Relaxed structures: Fm-3m Ag(111) on Pm-3n Nb3Te(111)

7 cells of Ag(111) on 1 of Nb3Te(111), with [2-31] along [10-1]; the film is strained by −2.7% and −2.7% in the plane and +2.3% along its normal. The learned potential PET-MAD placed the film on the substrate, for up to three pairs of terminations. DFT then relaxed up to 6 Å on each side of the interface, with the rest of the substrate held and the rest of the film rigid, and the same atoms of each slab alone.

The interface (Ag35Nb24Te8), relaxed in r2SCAN+rVV10:
67
Lattice="7.4296 0 0 -3.7148 6.4342 0 0 0 38.4" pbc="T T F"
Te -0.001 4.287 7.614
Nb 1.694 0.08 8.527
Nb 6.518 1.431 8.528
Nb 2.938 4.935 8.525
Te 3.716 2.148 8.998
Nb 0.879 2.606 9.911
Nb -1.897 4.378 9.909
Nb 1.025 5.892 9.906
Te 0.001 0.001 10.807
Nb 2.788 0.557 11.371
Nb 5.558 2.137 11.371
Nb 2.803 3.744 11.372
Te 0.001 4.291 12.157
Nb 5.556 0.005 12.929
Nb 0.94 1.623 12.929
Nb 4.649 4.81 12.931
Te 3.715 2.145 13.677
Nb -0.933 2.679 14.421
Nb 1.864 4.289 14.421
Nb -0.93 5.904 14.42
Te -0.002 0.004 15.241
Nb 4.666 0.549 15.954
Nb 1.853 2.118 15.957
Nb 4.621 3.775 15.953
Te -0.001 4.292 16.587
Nb -0.878 1.636 17.541
Nb 2.735 4.857 17.541
Nb -1.865 6.377 17.543
Te 3.711 2.149 18.221
Nb 1.036 2.909 18.842
Nb -1.717 4.076 18.844
Nb 0.676 5.894 18.84
Ag 3.705 6.432 19.947
Ag -0.548 2.715 21.19
Ag 1.617 4.602 21.188
Ag -1.093 5.535 21.19
Ag 4.852 0.922 21.262
Ag 2.081 1.756 21.255
Ag 4.189 3.744 21.256
Ag 3.188 0.597 23.627
Ag 0.505 1.503 23.59
Ag 5.297 2.453 23.63
Ag 2.633 3.35 23.626
Ag -0.008 4.276 23.612
Ag -2.664 5.218 23.593
Ag 2.136 6.107 23.595
Ag 1.575 0.287 26.015
Ag 6.351 1.206 26.015
Ag 3.698 2.125 26.015
Ag 1.044 3.044 26.015
Ag -1.609 3.963 26.015
Ag 3.167 4.883 26.015
Ag 0.514 5.802 26.015
Ag 4.756 0.903 28.418
Ag 2.102 1.822 28.418
Ag -0.551 2.742 28.418
Ag 4.225 3.661 28.418
Ag 1.572 4.58 28.418
Ag -1.082 5.499 28.418
Ag 3.694 6.418 28.418
Ag 3.166 0.596 30.835
Ag 0.513 1.515 30.835
Ag 5.289 2.434 30.835
Ag 2.635 3.353 30.835
Ag -0.018 4.272 30.835
Ag -2.672 5.192 30.835
Ag 2.105 6.111 30.835

The strained slab of Fm-3m Ag(111) alone (Ag35), relaxed in r2SCAN+rVV10:
35
Lattice="7.4296 0 0 -3.7148 6.4342 0 0 0 23.04" pbc="T T F"
Ag 4.763 0.912 6.699
Ag 2.11 1.831 6.699
Ag -0.543 2.751 6.699
Ag 4.233 3.67 6.699
Ag 1.579 4.589 6.699
Ag -1.074 5.508 6.699
Ag 3.702 6.427 6.699
Ag 3.173 0.606 9.123
Ag 0.519 1.526 9.123
Ag 5.295 2.445 9.123
Ag 2.642 3.364 9.123
Ag -0.011 4.283 9.123
Ag -2.665 5.202 9.123
Ag 2.111 6.121 9.123
Ag 1.58 0.299 11.521
Ag 6.356 1.219 11.521
Ag 3.703 2.138 11.521
Ag 1.049 3.057 11.521
Ag -1.604 3.976 11.521
Ag 3.172 4.895 11.521
Ag 0.519 5.814 11.521
Ag 4.761 0.916 13.923
Ag 2.107 1.835 13.923
Ag -0.546 2.754 13.923
Ag 4.23 3.674 13.923
Ag 1.577 4.593 13.923
Ag -1.077 5.512 13.923
Ag 3.699 6.431 13.923
Ag 3.171 0.608 16.341
Ag 0.517 1.528 16.341
Ag 5.294 2.447 16.341
Ag 2.64 3.366 16.341
Ag -0.013 4.285 16.341
Ag -2.667 5.204 16.341
Ag 2.11 6.123 16.341

The interface (Ag35Nb24Te8), relaxed in r2SCAN+rVV10:
67
Lattice="7.4296 0 0 -3.7148 6.4342 0 0 0 35.84" pbc="T T F"
Nb 1.65 0.123 6.572
Nb 6.496 1.373 6.577
Nb 2.998 4.949 6.568
Te 3.713 2.149 6.998
Nb 0.85 2.609 7.94
Nb -1.884 4.398 7.939
Nb 1.038 5.87 7.934
Te 0.002 0.001 8.862
Nb 2.796 0.55 9.387
Nb 5.56 2.145 9.388
Nb 2.793 3.742 9.39
Te 0 4.292 10.189
Nb 5.551 0.007 10.96
Nb 0.946 1.627 10.959
Nb 4.649 4.804 10.96
Te 3.715 2.145 11.702
Nb -0.928 2.685 12.459
Nb 1.855 4.286 12.458
Nb -0.926 5.896 12.46
Te 0 0 13.25
Nb 4.649 0.556 13.995
Nb 1.873 2.132 13.995
Nb 4.623 3.748 13.992
Te 0 4.288 14.67
Nb -0.878 1.69 15.476
Nb 2.691 4.824 15.476
Nb -1.808 6.35 15.475
Te 3.716 2.141 16.333
Nb 0.985 2.891 17.012
Nb -1.706 4.136 17.006
Nb 0.722 5.83 17.01
Te 3.716 6.43 17.54
Ag -0.011 4.282 19.441
Ag 3.166 0.609 19.545
Ag 5.295 2.44 19.554
Ag 2.645 3.363 19.563
Ag 0.549 1.585 19.808
Ag -2.628 5.139 19.809
Ag 2.041 6.116 19.803
Ag 4.761 0.929 22.086
Ag 2.121 1.826 22.086
Ag -0.564 2.773 22.082
Ag 4.219 3.664 22.092
Ag 1.569 4.565 22.082
Ag -1.051 5.519 22.085
Ag 3.698 6.428 22.128
Ag 1.583 0.305 24.497
Ag 6.359 1.225 24.497
Ag 3.706 2.144 24.497
Ag 1.052 3.063 24.497
Ag -1.601 3.982 24.497
Ag 3.175 4.901 24.497
Ag 0.522 5.821 24.497
Ag 3.177 0.617 26.9
Ag 0.523 1.536 26.9
Ag 5.299 2.455 26.9
Ag 2.646 3.374 26.9
Ag -0.007 4.293 26.9
Ag -2.661 5.213 26.9
Ag 2.115 6.132 26.9
Ag 7.422 0.001 29.318
Ag 4.769 0.921 29.318
Ag 2.115 1.84 29.318
Ag -0.538 2.759 29.318
Ag 4.238 3.678 29.318
Ag 1.585 4.597 29.318
Ag -1.069 5.516 29.318
